Relaxed structures: CsCdF3

In CsCdF3, one Cs atom in 8 was replaced by Rb or Ba. All runs used one cell of 40 atoms, in which the atoms and the lattice relaxed.

Rb substituting for Cs in CsCdF3 (Pm-3m), 1 in 8, relaxed in PBE (Quantum ESPRESSO):
{"group": "Pm-3m", "cell": {"a": 9.103}, "sites": [["Cd", "8g", 0.2495, 0.2495, 0.2495], ["Cs", "1b", 0.5, 0.5, 0.5], ["Cs", "3c", 0, 0.5, 0.5], ["Cs", "3d", 0, 0, 0.5], ["F", "12i", 0, 0.2474, 0.2474], ["F", "12j", 0.2496, 0.2496, 0.5], ["Rb", "1a", 0, 0, 0]]}

Ba substituting for Cs in CsCdF3 (Pm-3m), 1 in 8, spin-polarized, relaxed in PBE (Quantum ESPRESSO):
{"group": "Pm-3m", "cell": {"a": 9.146}, "sites": [["Ba", "1a", 0, 0, 0], ["Cd", "8g", 0.2495, 0.2495, 0.2495], ["Cs", "1b", 0.5, 0.5, 0.5], ["Cs", "3c", 0, 0.5, 0.5], ["Cs", "3d", 0, 0, 0.5], ["F", "12i", 0, 0.2321, 0.2321], ["F", "12j", 0.247, 0.247, 0.5]]}
